Relaxed structures from a DFT study of an O vacancy near the interface of amorphous SiO2 on amorphous InGaZnO4

They can include metastable forms and reference structures, such as a clean host or a free molecule. Learned potentials proposed many of the starting structures, and made any amorphous part.

A periodic cell (Ga40In40O299Si70Zn40, charge +1, net moment 1 μB), relaxed in HSE06:
489
Lattice="11 11 0 -11 11 0 0 0 26.3236" pbc="T T T"
Si 9.428 10.16 0.021
Si -1.72 10.033 0.116
O -3.405 9.955 0.158
O 7.748 10.014 0.231
O 9.865 11.634 0.298
O -1.219 11.487 0.435
O -4.222 12.856 0.391
O 6.763 12.908 0.411
O 1.299 7.587 0.507
Zn -2.103 13.115 0.515
Zn 0.5 16.77 0.521
O 1.588 18.474 0.486
Zn -2.131 2.18 0.599
Zn 0.329 5.788 0.646
O 4.658 14.717 0.565
O -6.157 14.816 0.589
O 2.257 2.534 0.744
Ga -4.738 11.145 0.729
Ga 6.323 11.17 0.717
O 2.16 13.51 0.677
O -8.859 10.457 0.811
O -1.416 17.078 0.834
In -5.651 5.782 0.88
O 2.477 10.54 0.86
O -1.575 6.021 1.01
O 6.644 7.466 0.985
O -0.844 20.117 1.048
O -4.436 7.456 1.12
O -1.123 8.996 1.237
In -5.127 16.582 1.343
In -2.202 18.668 1.726
In -2.504 7.539 1.93
Ga 0.975 19.757 1.865
Zn 2.878 3.942 2.013
Ga 0.72 8.641 2.037
Zn 2.982 14.853 1.963
O -1.966 14.197 2.116
O -2.002 3.215 2.206
O 0.954 4.743 2.227
In -9.098 12.024 2.203
In 1.912 12.011 2.181
O 1.021 15.718 2.16
O 5.941 10.766 2.436
O -4.993 10.728 2.48
O 4.158 5.347 2.663
Zn 4.452 9.393 2.679
O 4.272 16.396 2.652
O -8.319 8.456 2.843
Zn -6.423 9.352 2.75
Ga -0.341 14.585 2.824
Ga -0.375 3.593 2.904
O 2.548 8.424 2.863
O -0.108 18.503 3.021
O 0.683 10.263 3.073
O 0.729 21.268 3.099
O -0.183 7.413 3.166
O -5.094 13.724 3.191
O 5.928 13.816 3.193
O 0.396 1.987 3.293
O 0.412 12.988 3.275
Zn -3.208 13.468 3.349
O 8.137 8.609 3.414
O -7.537 10.922 3.362
O 3.447 10.902 3.439
O 3.082 13.504 3.424
O -4.228 16.468 3.389
Zn 7.791 13.5 3.487
O -7.93 13.563 3.482
Zn 3.529 6.949 3.71
O -2.934 8.516 3.699
Zn 7.351 10.313 3.793
Ga -5.683 15.341 3.8
Ga 5.499 15.495 3.787
Zn 0.735 16.911 3.821
Zn 3.601 17.965 3.759
O -4.034 5.593 3.933
Zn -3.627 10.286 3.861
Zn 0.693 5.874 4.018
In 4.991 12.171 4.027
In -6.011 12.122 4.072
O 5.045 8.172 4.164
Ga 2.132 9.842 4.186
Ga -8.823 9.852 4.176
O 8.496 11.834 4.22
O -2.516 11.857 4.215
Zn 6.743 7.317 4.293
O -5.938 8.184 4.308
O -0.709 15.517 4.441
O -0.708 4.477 4.549
In -0.42 0.597 4.627
In -0.427 11.628 4.62
In -1.186 19.116 4.728
In -1.167 8.147 4.846
Zn -4.24 7.363 4.901
O 2.312 17.133 4.922
O 2.351 6.1 4.972
O 6.131 10.834 5.245
Ga -8.505 13.176 5.198
Ga 2.505 13.173 5.161
O -4.861 10.847 5.299
In -2.65 15.906 5.319
In -2.656 4.916 5.415
O -9.329 11.53 5.411
O 1.656 11.544 5.397
O 4.699 15.578 5.447
O -2.733 17.895 5.41
O -3.786 14.212 5.549
O -6.277 15.593 5.493
O 7.24 14.14 5.583
O -0.59 20.799 5.642
O -8.47 8.987 5.716
O 2.549 8.985 5.719
O -0.528 9.85 5.688
O -2.49 6.917 5.878
O -6.808 12.846 5.919
O 4.204 12.867 5.895
Zn 5.076 9.239 5.972
Zn -5.986 9.283 6.012
O 0.124 7 6.127
O 0.04 17.998 6.1
O 1.806 14.545 6.217
O -0.946 1.817 6.306
O 1.816 3.531 6.294
Ga 3.089 4.96 6.326
In -3.118 12.272 6.336
O -0.96 12.886 6.265
Zn -0.177 14.672 6.29
Ga 3.08 15.962 6.273
Zn -0.187 3.612 6.387
In 7.887 12.23 6.358
Ga 1.776 18.496 6.491
Ga 1.828 7.513 6.555
Ga 5.584 14.515 6.737
Ga -5.399 14.542 6.788
O -4.793 7.956 6.994
O 6.141 7.974 7.075
O -1.606 15.833 7.223
O -1.597 4.767 7.31
In -9.032 10.453 7.279
In 1.977 10.468 7.261
O 2.882 17.359 7.426
O 2.932 6.363 7.479
Ga -1.031 6.604 7.549
O 4.207 10.136 7.543
O -2.855 10.539 7.454
O 8.136 10.515 7.488
Zn -1.006 20.79 7.538
Zn -0.989 9.836 7.587
O -6.807 10.136 7.573
Ga 4.466 11.952 7.638
O -4.906 12.841 7.583
O 6.082 12.833 7.593
Ga -0.933 17.566 7.629
O -4.447 4.896 7.665
Ga -6.537 11.96 7.667
O -4.451 15.912 7.7
Ga -3.498 8.876 7.908
Ga 7.463 8.861 7.924
O -7.052 14.873 7.908
O 3.935 14.889 7.885
O -1.851 19.065 8.124
O 1.538 8.612 8.205
O -8.305 12.237 8.194
O 2.708 12.254 8.161
O 1.495 19.578 8.174
O -1.808 8.138 8.253
Zn -0.679 12.652 8.3
Zn -0.699 1.61 8.355
Zn -5.277 6.62 8.422
Zn 5.675 6.631 8.428
O -10.747 10.933 8.431
O 0.281 10.988 8.425
O 8.437 13.219 8.446
O -2.549 13.252 8.416
Ga 2.342 2.995 8.466
Ga 2.356 14.003 8.466
Ga -3.076 4.02 8.612
Ga -3.074 15.044 8.609
O 0.504 3.223 8.747
O 0.521 14.236 8.732
O 0.325 6.139 8.806
O 0.367 17.101 8.857
In 2.259 6.955 9.431
Ga -4.217 12.495 9.386
Ga 6.76 12.494 9.397
In 2.292 17.969 9.4
O -6.662 7.632 9.488
O 4.308 7.633 9.54
O -4.167 9.143 9.617
Ga -0.25 4.65 9.681
O 6.838 9.134 9.651
In -6.265 9.612 9.737
In 4.726 9.61 9.705
O -5.991 11.712 9.654
O 4.993 11.705 9.664
Ga -0.229 15.607 9.732
Zn -6.21 15.075 9.848
Zn 4.783 15.074 9.818
O -2.082 4.873 9.936
O -4.407 14.307 9.926
O 6.576 14.312 9.924
O -2.062 15.904 9.907
Zn 0.897 9.639 9.994
Zn 0.87 20.629 10.001
O -7.921 14.002 10.252
O 3.085 14.007 10.25
O -4.693 6.165 10.433
O -4.707 17.149 10.443
O 3.489 5.537 10.584
O 3.496 16.549 10.569
O -8.166 10.115 10.737
O 2.833 10.12 10.742
O -3.346 11.743 10.812
O 7.623 11.752 10.834
In -2.667 9.725 10.913
In 8.309 9.755 10.945
O -0.706 10.369 10.852
O 10.28 10.368 10.878
In -7.878 12.11 11.011
In 3.136 12.112 11.016
O 1.371 7.99 11.107
O 1.376 18.987 11.094
Ga -3.067 5.835 11.232
Ga -3.072 16.841 11.226
O 0.518 4.957 11.333
Ga -6.218 6.726 11.323
Ga 4.771 6.731 11.33
O -1.23 13.521 11.44
O 0.538 15.947 11.365
O -1.241 2.501 11.464
Zn 2.35 4.271 11.537
Zn 2.378 15.276 11.547
O -2.007 7.252 11.691
O -2.008 18.255 11.689
In -3.262 13.645 11.819
In 7.731 13.648 11.828
Ga -0.421 0.898 11.9
Ga -0.412 11.906 11.864
O 1.278 1.584 12.014
O -6.252 8.492 12.05
O 1.282 12.597 12.008
O 4.748 8.488 12.068
In 0.13 6.898 12.367
O -5.276 13.497 12.351
O 5.714 13.51 12.359
In 0.13 17.903 12.365
Zn -0.444 3.837 12.641
O -3.396 4.624 12.581
O -3.396 15.62 12.568
In -8.302 8.908 12.737
In 2.697 8.908 12.732
Zn -0.443 14.833 12.657
O -3.419 9.495 12.823
O 7.584 9.498 12.859
O 4.577 5.706 13.079
O -7.384 12.129 13.067
O 3.611 12.136 13.075
O 4.583 16.716 13.069
O 2.202 6.852 13.386
O -1.066 11.044 13.425
O 2.206 17.857 13.387
O 2.468 4.166 13.465
Zn -2.48 7.904 13.534
Ga -5.236 9.196 13.523
Ga 5.758 9.193 13.53
O 9.932 11.035 13.46
Si -5.875 12.538 13.54
Si 5.121 12.543 13.546
O 2.484 15.171 13.475
Zn -2.483 18.897 13.539
O -0.721 5.492 13.688
O -0.589 8.388 13.706
O -5.06 11.134 13.666
O 5.931 11.138 13.663
O -0.763 16.498 13.663
O -0.589 19.378 13.726
O -9.622 10.12 13.759
O 1.377 10.132 13.751
Zn -3.082 11.198 13.819
Si 3.129 5.618 13.9
Zn 7.907 11.194 13.87
In -5.03 15.223 13.894
In 5.97 15.225 13.902
Si 3.141 16.627 13.9
In 1.925 2.068 14.011
O -2.752 13.103 14.03
In 1.924 13.063 14.019
O 8.238 13.101 14.036
O -0.128 2.681 14.161
Si -0.152 9.877 14.151
O -0.123 13.681 14.168
Si -0.148 20.866 14.176
O -4.328 7.766 14.398
O 6.665 7.752 14.399
O -6.894 9.217 14.519
O 4.088 9.211 14.51
O -5.873 13.542 14.776
O 5.123 13.544 14.784
Si -1.516 2.554 14.996
Si -1.513 13.551 15.001
Si -1.218 5.458 15.224
Si -1.225 16.461 15.209
O -2.325 6.648 15.411
O -2.331 17.646 15.432
O -4.622 5.313 15.522
O 3.428 5.637 15.487
O -4.622 16.3 15.522
O 3.461 16.654 15.483
O -1.884 4.03 15.562
Si -3.97 6.737 15.616
O -1.877 15.03 15.564
Si -3.98 17.728 15.621
O -0.613 10.028 15.714
O -0.589 21.027 15.746
O -8.871 13.003 15.978
O 2.11 13.007 15.992
Si -6.909 9.694 16.084
Si 4.072 9.688 16.071
O 0.069 16.718 16.121
O -1.251 1.556 16.233
O 0.036 5.707 16.192
O -1.246 12.551 16.235
O -5.591 10.605 16.286
O 5.406 10.583 16.253
O 7.924 10.783 16.416
O -8.223 10.511 16.51
O 2.771 10.52 16.502
O -3.078 10.796 16.452
Si -1.468 11.011 16.662
Si 9.532 11.018 16.664
Si 3.605 5.115 17.013
O -4.306 7.409 17.04
O 6.663 7.402 17.04
Si 3.633 16.131 17.01
O -6.731 8.465 17.099
O 4.234 8.458 17.087
Si -8.51 11.991 17.142
Si 2.495 11.995 17.15
O -6.594 14.738 17.067
O 4.421 14.748 17.073
Si -4.46 11.2 17.247
Si 6.534 11.19 17.204
O -4.678 12.792 17.422
O 6.337 12.784 17.363
O 2.114 4.952 17.64
O 2.131 15.978 17.615
Si 0.617 16.535 17.613
Si 0.608 5.53 17.676
Si -5.691 7.506 17.871
Si 5.271 7.498 17.86
Si 4.994 13.525 17.924
O 4.467 6.113 17.957
O -7.204 12.418 18.019
O 3.821 12.417 17.999
Si -6.035 13.53 17.951
O 4.499 17.121 17.961
O -1.05 10.753 18.19
O 9.905 10.802 18.209
O -9.721 11.902 18.208
O 1.313 11.89 18.246
O 0.621 7.015 18.326
O 0.598 18.014 18.277
O -0.37 15.554 18.445
O -0.362 4.578 18.558
O -4.464 10.531 18.718
O 6.499 10.529 18.676
Si -0.056 0.72 19.06
Si -0.049 11.695 19.056
O -0.843 2.102 19.337
O -5.204 8.079 19.315
O 5.742 8.085 19.303
O -0.877 13.069 19.258
O -5.667 14.108 19.426
O 5.41 14.07 19.4
O 2.65 8.146 19.631
O 2.651 19.132 19.57
Si -0.607 14.582 19.706
Si 1.217 18.392 19.703
Si -0.617 3.611 19.823
Si 1.214 7.408 19.758
Si 5.9 9.612 19.849
Si -5.06 9.604 19.887
O -6.584 9.97 20.31
O 4.397 9.998 20.331
O 3.177 14.984 20.405
O 3.115 3.962 20.55
O 0.221 8.412 20.54
O -10.693 11.03 20.464
O 0.276 11.04 20.489
O 1.432 17.036 20.54
O 0.239 19.398 20.503
O 1.435 6.069 20.618
O 0.707 14.53 20.628
Si 4.756 14.829 20.646
O -1.836 15.121 20.637
O -1.881 4.12 20.726
Si -6.293 14.854 20.692
O 0.653 3.598 20.809
Si -7.603 8.838 20.828
O 5.308 16.342 20.846
O 5.219 5.385 20.86
Si 3.383 8.873 20.881
Si 1.835 15.57 21.049
Si 1.808 4.624 21.194
O -4.201 9.78 21.235
O 6.807 9.777 21.162
Si 0.691 20.73 21.316
Si 0.65 9.746 21.363
O -6.906 7.656 21.703
O -8.737 9.611 21.676
O 2.23 9.633 21.723
O 4.122 7.723 21.773
Si -5.947 6.403 22.034
O -5.957 14.036 22.039
O 5.012 13.994 22.006
Si 5.059 6.44 22.067
Si -2.096 14.952 22.218
Si -2.155 3.976 22.309
O 6.564 6.923 22.355
O -4.483 6.961 22.38
O -3.377 14.032 22.499
O 7.575 14.033 22.579
O 1.972 15.693 22.646
Si 6.871 10.38 22.668
O -2.023 19.053 22.739
O -0.053 20.8 22.73
O 1.982 4.848 22.788
O -2.057 8.031 22.841
O -0.119 9.808 22.765
Si -4.193 10.362 22.762
O -4.851 11.838 22.844
O 6.144 11.811 22.818
O 8.455 10.643 22.932
O -0.759 14.401 22.93
O -0.816 3.457 23.043
Si -4.803 13.432 22.976
Si 6.142 13.407 22.985
O -2.353 16.405 22.965
O -2.453 5.415 23.055
O -2.618 10.588 23.117
Si -3.048 17.882 23.126
Si -3.13 6.899 23.209
O 4.405 16.58 23.3
Si -1.495 20.488 23.314
O 4.448 5.642 23.372
Si -1.524 9.455 23.433
O 6.289 9.334 23.733
O -4.886 9.369 23.804
Si 2.95 16.082 23.851
Si 3.03 5.107 23.976
O 5.777 13.81 24.514
O -5.107 13.894 24.501
Si -0.333 14.382 24.494
Si -0.397 3.515 24.607
O 2.361 17.383 24.639
O 0.842 13.305 24.722
O -3.28 17.922 24.74
O 3.079 3.711 24.809
O -3.435 6.956 24.81
O 3.007 14.747 24.782
O 0.794 2.46 24.866
O 2.554 6.345 24.945
O -1.352 20.441 24.914
O -1.297 9.365 25.024
O -8.18 9.111 25.054
O 2.887 9.1 25.111
O -8.012 11.946 25.118
O 3.119 11.965 25.064
O -0.009 15.871 25.105
O -0.099 5.019 25.178
O -1.756 14.106 25.245
Si 2.308 2.412 25.445
O -1.823 3.234 25.361
Si 2.323 13.381 25.388
In 6.5 8.527 25.535
In -2.176 16.226 25.477
In -2.333 5.301 25.602
In -4.841 8.459 25.602
Si 2.754 18.588 25.648
Si 3.336 10.532 25.841
Si 2.613 7.675 25.862
Si -7.84 10.495 25.873
O -6.698 7.27 26.113
O 4.961 10.289 26.134
Si -4.924 14.214 26.068
Si 5.956 14.197 26.072
O -4.162 4.567 26.244
O -6.241 10.313 26.318
O -3.901 15.479 26.308

A periodic cell (Ga40In40O299Si70Zn40), relaxed in HSE06:
489
Lattice="11 11 0 -11 11 0 0 0 26.3236" pbc="T T T"
O -6.262 10.311 0.002
O -4.323 15.679 0.006
Si -1.717 10.09 0.098
Si 9.367 10.119 0.117
O 4.773 10.367 0.064
O -3.408 10.003 0.164
O 7.669 10.076 0.194
O -1.268 11.558 0.427
O 9.849 11.577 0.436
O 6.723 12.929 0.42
O -4.34 12.952 0.427
O 4.637 14.771 0.546
O 1.536 18.47 0.531
Zn -2.135 2.153 0.594
Zn 0.38 5.735 0.631
O 1.475 7.428 0.572
Zn -2.217 13.135 0.614
O -6.491 14.72 0.553
Zn 0.362 16.826 0.634
O 2.086 2.461 0.701
In 4.95 6.001 0.661
Ga -4.765 11.195 0.703
O 2.203 13.44 0.714
O -8.886 10.404 0.815
O 2.101 10.385 0.821
Ga 6.263 11.209 0.769
In -5.609 5.806 0.931
O -1.516 6.023 1.002
O 6.461 7.587 1.009
O -4.361 7.469 1.126
O -1.56 17.083 1.064
O -1.04 9.046 1.167
O -1.039 20.032 1.177
In -2.537 18.644 1.847
In -2.392 7.591 1.891
Ga 0.898 8.71 1.934
Ga 0.953 19.704 1.93
Zn 2.989 3.841 1.96
Zn 2.992 14.85 1.964
O -1.955 3.203 2.196
O 1.032 4.702 2.214
In -9.127 11.982 2.188
In 1.892 11.977 2.198
O -1.972 14.236 2.179
O 1.031 15.709 2.178
O -4.968 10.796 2.464
O 6.065 10.792 2.514
O 4.306 5.436 2.629
Zn -6.383 9.389 2.737
Zn 4.641 9.372 2.741
O 4.313 16.397 2.68
O 2.708 8.45 2.836
O -8.26 8.462 2.844
Ga -0.322 3.582 2.895
Ga -0.326 14.59 2.863
O -0.065 7.473 3.097
O 0.736 10.236 3.136
O 0.03 18.473 3.1
O 0.745 21.24 3.124
O 5.978 13.826 3.203
O -5.016 13.855 3.183
O 0.433 1.984 3.336
O -7.5 10.937 3.343
O 3.509 10.92 3.332
O 0.416 12.979 3.286
O -7.897 13.514 3.423
O 3.104 13.519 3.44
Zn -3.158 13.508 3.487
Zn 7.841 13.487 3.484
Zn 3.658 6.974 3.738
O -2.848 8.559 3.66
O 8.139 8.55 3.653
Ga -5.446 15.558 3.713
Zn -3.602 10.313 3.84
Ga 5.542 15.501 3.805
Zn 3.665 17.988 3.763
O -3.994 5.604 3.928
Zn 0.785 5.897 3.911
Zn 7.407 10.303 3.907
O -3.975 16.637 3.93
Zn 0.816 16.878 3.903
In -5.982 12.219 3.996
In 5.019 12.191 4.031
Ga -8.761 9.849 4.165
Ga 2.243 9.833 4.155
O -2.451 11.843 4.238
O -5.86 8.213 4.275
O 5.13 8.206 4.28
O 8.544 11.844 4.268
O -0.654 4.514 4.516
O -0.639 15.509 4.498
In -0.372 0.606 4.672
In -0.37 11.613 4.655
In -1.04 19.144 4.743
In -1.064 8.171 4.788
O 2.404 6.143 4.94
Zn -4.166 7.397 4.858
Zn 6.827 7.393 4.896
O 2.424 17.125 4.947
Ga -8.462 13.196 5.158
Ga 2.546 13.2 5.177
O -4.849 10.901 5.253
O 6.14 10.882 5.292
In -2.597 4.945 5.385
O -9.269 11.546 5.4
O 1.733 11.553 5.39
O -6.237 15.583 5.409
In -2.585 15.95 5.365
O 4.756 15.57 5.468
O -3.688 14.167 5.58
O 7.291 14.17 5.603
O -8.374 9.007 5.715
O 2.628 9.011 5.715
O -0.456 9.84 5.729
O -0.477 20.82 5.707
O -2.422 6.957 5.831
O -2.396 17.962 5.827
O -6.759 12.885 5.887
O 4.239 12.874 5.909
Zn -5.939 9.324 5.975
Zn 5.035 9.307 5.989
O 0.178 7.017 6.108
O 0.19 18.012 6.104
O 1.864 3.559 6.247
O -0.892 1.86 6.32
Ga 3.16 4.975 6.269
O -0.894 12.857 6.308
O 1.859 14.556 6.261
Zn -0.136 14.653 6.338
Ga 3.146 15.971 6.301
Zn -0.132 3.656 6.352
In -3.076 12.253 6.353
In 7.933 12.268 6.382
Ga 1.887 7.519 6.514
Ga 1.89 18.522 6.523
Ga -5.352 14.533 6.698
Ga 5.642 14.528 6.755
O -4.777 7.957 6.972
O 6.235 7.954 6.965
O -1.56 4.794 7.294
In -8.998 10.482 7.258
In 1.987 10.483 7.252
O -1.557 15.79 7.28
O 2.991 6.371 7.444
Ga -0.989 6.629 7.517
O -2.834 10.517 7.452
O 8.179 10.521 7.458
O 2.993 17.377 7.459
Ga -0.991 17.631 7.501
Zn -0.968 9.83 7.605
O -6.753 10.162 7.559
O 4.236 10.15 7.577
Ga -6.504 11.987 7.627
Ga 4.492 11.971 7.648
O 6.117 12.842 7.613
O -4.878 12.851 7.586
Zn -0.957 20.816 7.589
O -4.419 4.915 7.69
O -4.417 15.913 7.662
Ga -3.478 8.854 7.896
Ga 7.527 8.86 7.896
O -7.008 14.89 7.875
O 3.984 14.887 7.906
O 1.583 8.618 8.181
O -8.264 12.266 8.163
O 2.732 12.259 8.176
O 1.587 19.621 8.186
Zn -0.644 1.651 8.349
O -1.788 8.128 8.263
Zn -0.647 12.657 8.34
O -1.787 19.126 8.265
Ga 2.387 3.026 8.434
Zn -5.307 6.634 8.399
Zn 5.704 6.625 8.391
O -10.69 10.975 8.445
O -2.524 13.231 8.438
O 0.309 10.982 8.453
O 8.477 13.233 8.452
Ga 2.384 14.016 8.464
Ga -3.04 4.036 8.608
Ga -3.041 15.034 8.588
O 0.552 3.26 8.727
O 0.552 14.256 8.741
O 0.361 6.164 8.789
O 0.359 17.166 8.785
In 2.296 6.968 9.395
Ga -4.204 12.496 9.386
Ga 6.788 12.496 9.411
In 2.288 17.971 9.407
O -6.651 7.647 9.511
O 4.356 7.639 9.496
O -4.16 9.13 9.601
O 6.843 9.137 9.598
Ga -0.218 4.679 9.661
In -6.256 9.631 9.7
In 4.744 9.621 9.716
O -5.979 11.726 9.664
O 5.016 11.718 9.683
Ga -0.22 15.684 9.659
Zn -6.182 15.083 9.798
Zn 4.817 15.091 9.83
O -2.052 4.885 9.935
O -4.386 14.313 9.919
O 6.614 14.314 9.934
O -2.054 15.881 9.921
Zn 0.917 9.639 9.989
Zn 0.919 20.645 9.99
O -7.892 14.02 10.232
O 3.109 14.017 10.256
O -4.7 6.146 10.438
O -4.688 17.149 10.425
O 3.505 5.556 10.56
O 3.496 16.561 10.574
O -8.143 10.129 10.742
O 2.855 10.121 10.752
O -3.343 11.731 10.819
O 7.658 11.735 10.837
In -2.662 9.706 10.896
In 8.343 9.711 10.89
O -0.699 10.345 10.857
O 10.303 10.354 10.856
In -7.842 12.127 10.996
In 3.155 12.119 11.009
O 1.393 7.989 11.092
O 1.391 18.997 11.101
Ga -3.064 5.839 11.221
Ga -3.056 16.834 11.212
O 0.541 4.964 11.322
Ga -6.217 6.74 11.321
Ga 4.791 6.731 11.309
O 0.532 15.966 11.325
O -1.22 2.501 11.446
O -1.223 13.496 11.446
Zn 2.378 4.283 11.518
Zn 2.368 15.286 11.529
O -2.009 7.263 11.677
O -2 18.253 11.68
In -3.252 13.654 11.799
In 7.752 13.663 11.813
Ga -0.402 0.893 11.862
Ga -0.405 11.887 11.86
O 1.295 1.582 11.996
O 1.292 12.576 11.999
O -6.253 8.485 12.078
O 4.756 8.482 12.058
In 0.136 6.9 12.345
O -5.261 13.495 12.353
O 5.737 13.504 12.358
In 0.138 17.899 12.355
Zn -0.414 3.83 12.623
O -3.391 4.634 12.578
Zn -0.431 14.831 12.623
O -3.385 15.625 12.567
In -8.299 8.913 12.735
In 2.704 8.904 12.727
O -3.427 9.485 12.807
O 7.58 9.482 12.8
O 4.585 5.706 13.067
O -7.373 12.136 13.064
O 3.626 12.141 13.074
O 4.578 16.71 13.079
O 2.208 6.852 13.383
O -1.058 11.032 13.424
O 9.943 11.035 13.425
O 2.202 17.857 13.389
O 2.477 4.166 13.45
Zn -2.484 7.902 13.526
Ga -5.241 9.196 13.537
Ga 5.767 9.193 13.52
Si -5.864 12.54 13.543
Si 5.138 12.542 13.546
O 2.471 15.171 13.461
Zn -2.479 18.899 13.524
O -0.739 5.488 13.655
O -0.59 8.372 13.699
O -5.058 11.131 13.676
O 5.945 11.132 13.659
Zn 7.923 11.2 13.742
O -0.735 16.486 13.666
O -0.588 19.378 13.706
O -9.62 10.121 13.769
O 1.379 10.111 13.762
Zn -3.078 11.197 13.751
Si 3.138 5.617 13.89
In -5.019 15.225 13.886
In 5.974 15.229 13.895
Si 3.132 16.623 13.9
In 1.933 2.06 13.999
O -2.754 13.09 14.009
In 1.925 13.065 14
O 8.25 13.093 14.008
O -0.117 2.678 14.153
Si -0.154 9.86 14.152
O -0.124 13.677 14.153
Si -0.154 20.866 14.159
O -4.317 7.78 14.42
O 6.687 7.779 14.412
O -6.903 9.22 14.534
O 4.104 9.214 14.512
O -5.865 13.548 14.776
O 5.145 13.543 14.784
Si -1.511 2.54 14.977
Si -1.515 13.533 14.98
Si -1.222 5.446 15.194
Si -1.224 16.439 15.203
O -2.325 6.634 15.417
O -2.325 17.631 15.42
O -1.886 4.017 15.539
O -4.632 5.318 15.52
O 3.439 5.634 15.478
O -1.891 15.01 15.544
O -4.632 16.317 15.511
O 3.428 16.644 15.489
Si -3.969 6.736 15.628
Si -3.969 17.735 15.621
O -0.636 10.004 15.71
O -0.634 21.015 15.717
O -8.864 12.999 15.97
O 2.124 13.001 15.971
O 0.053 5.688 16.138
Si -6.921 9.695 16.097
Si 4.083 9.695 16.073
O -1.26 1.539 16.216
O -1.259 12.527 16.215
O 0.044 16.676 16.157
O -5.606 10.611 16.296
O 5.395 10.615 16.271
O -8.234 10.511 16.535
O 2.767 10.509 16.501
O -3.093 10.772 16.501
O 7.905 10.78 16.494
Si -1.483 10.992 16.661
Si 9.514 11.005 16.662
Si 3.612 5.123 17.009
O 6.683 7.396 17.049
Si 3.604 16.13 17.018
O -4.314 7.398 17.057
O -6.74 8.465 17.113
O 4.26 8.468 17.093
Si -8.511 12 17.149
Si 2.49 11.989 17.134
O -6.589 14.745 17.078
O 4.392 14.744 17.073
Si 6.514 11.202 17.25
Si -4.479 11.195 17.268
O -4.677 12.792 17.427
O 6.32 12.799 17.416
O 2.115 4.97 17.627
Si 0.598 5.522 17.633
O 2.11 15.982 17.645
Si 0.584 16.509 17.653
Si -5.704 7.499 17.881
Si 5.289 7.501 17.867
Si 4.962 13.533 17.944
O 4.474 6.12 17.956
O -7.203 12.428 18.024
O 3.801 12.413 18.005
Si -6.029 13.535 17.957
O 4.482 17.116 17.962
O -1.044 10.733 18.184
O 9.943 10.765 18.19
O -9.717 11.937 18.222
O 1.296 11.902 18.215
O 0.573 7.009 18.282
O 0.536 17.989 18.313
O -0.378 4.55 18.489
O -0.382 15.522 18.504
O -4.534 10.539 18.745
O 6.442 10.543 18.725
Si -0.048 11.681 19.044
Si -0.063 0.716 19.05
O -0.904 2.076 19.288
O -5.233 8.074 19.331
O 5.754 8.077 19.318
O -0.889 13.04 19.27
O -5.647 14.103 19.433
O 5.329 14.097 19.425
O 2.602 8.104 19.622
O 2.583 19.074 19.626
Si 1.152 7.389 19.724
Si 1.128 18.374 19.749
Si -0.638 3.586 19.756
Si -0.645 14.544 19.76
Si -5.132 9.601 19.905
Si 5.87 9.6 19.891
O -6.667 9.935 20.316
O 4.354 9.938 20.365
O 3.14 4.053 20.463
O 0.167 8.403 20.505
O -10.71 11.043 20.467
O 0.312 11.025 20.465
O 3.1 15.034 20.45
O 0.159 19.412 20.519
O 1.325 6.035 20.57
O 1.291 17.024 20.608
O 0.671 3.522 20.691
O -1.873 4.131 20.674
O 0.647 14.498 20.717
Si -6.283 14.852 20.693
Si 4.679 14.857 20.671
O -1.896 15.037 20.678
O 5.313 5.348 20.921
Si -7.673 8.807 20.868
Si 3.337 8.804 20.889
O 5.253 16.36 20.876
Si 1.777 4.593 21.1
Si 1.75 15.575 21.119
O 6.761 9.781 21.218
Si 0.62 9.719 21.344
O -4.294 9.797 21.261
Si 0.624 20.739 21.337
O -8.809 9.585 21.711
O 2.186 9.556 21.739
O -6.961 7.648 21.763
O 4.053 7.632 21.762
O -6.049 13.99 22.037
O 4.931 14.018 22.027
Si -6.002 6.392 22.09
Si 5.025 6.393 22.117
Si -2.184 4.001 22.253
Si -2.188 14.95 22.264
O -4.542 6.948 22.448
O 6.463 6.98 22.52
O 7.512 14.098 22.503
O -3.482 14.046 22.558
O 1.904 4.752 22.695
O -0.172 9.82 22.726
Si 6.795 10.412 22.718
O 1.901 15.714 22.713
O -0.139 20.837 22.738
O -2.122 8.067 22.83
Si -4.247 10.379 22.788
O 6.11 11.867 22.797
O -2.098 19.082 22.811
O -4.931 11.838 22.922
O -2.443 16.434 22.895
O -0.871 3.431 22.995
O -2.445 5.445 22.99
Si -4.907 13.438 23.03
Si 6.104 13.458 22.974
O -0.876 14.424 23.046
O -2.663 10.63 23.078
O 8.369 10.642 23.056
Si -3.151 6.901 23.218
Si -3.091 17.878 23.191
O 4.353 16.541 23.34
O 4.362 5.546 23.363
Si -1.577 9.493 23.404
Si 9.453 9.503 23.395
O -4.883 9.358 23.84
O 6.11 9.445 23.801
Si 2.915 5.007 23.905
Si 2.918 16.005 23.915
O -5.246 13.917 24.54
O 5.785 13.864 24.511
Si -0.47 3.433 24.566
Si -0.498 14.462 24.623
O 2.935 3.617 24.738
O 0.686 2.335 24.796
O 2.388 6.26 24.809
O -3.409 6.933 24.826
O 2.959 14.603 24.75
O 2.369 17.264 24.791
O -3.288 17.933 24.813
O 0.673 13.377 24.886
O -1.332 9.437 24.99
O -1.34 20.449 24.989
O -8.191 9.04 25.076
O 2.894 11.816 25.098
O -8.08 11.872 25.095
O -0.137 4.914 25.18
O -0.203 15.947 25.238
O -1.904 3.17 25.314
O 3.037 8.896 25.263
Si 2.191 2.318 25.412
Si 2.21 13.299 25.419
O -1.948 14.187 25.354
In 6.476 8.572 25.534
In -2.317 5.273 25.625
In -4.82 8.463 25.64
Si 2.741 18.537 25.727
In -2.41 16.227 25.767
Si 2.77 7.404 25.888
Si -7.871 10.442 25.878
Si 3.176 10.414 25.937
Si 5.942 14.227 26.079
Si -5.145 14.27 26.122
O -6.701 7.277 26.201
O -4.147 4.575 26.287
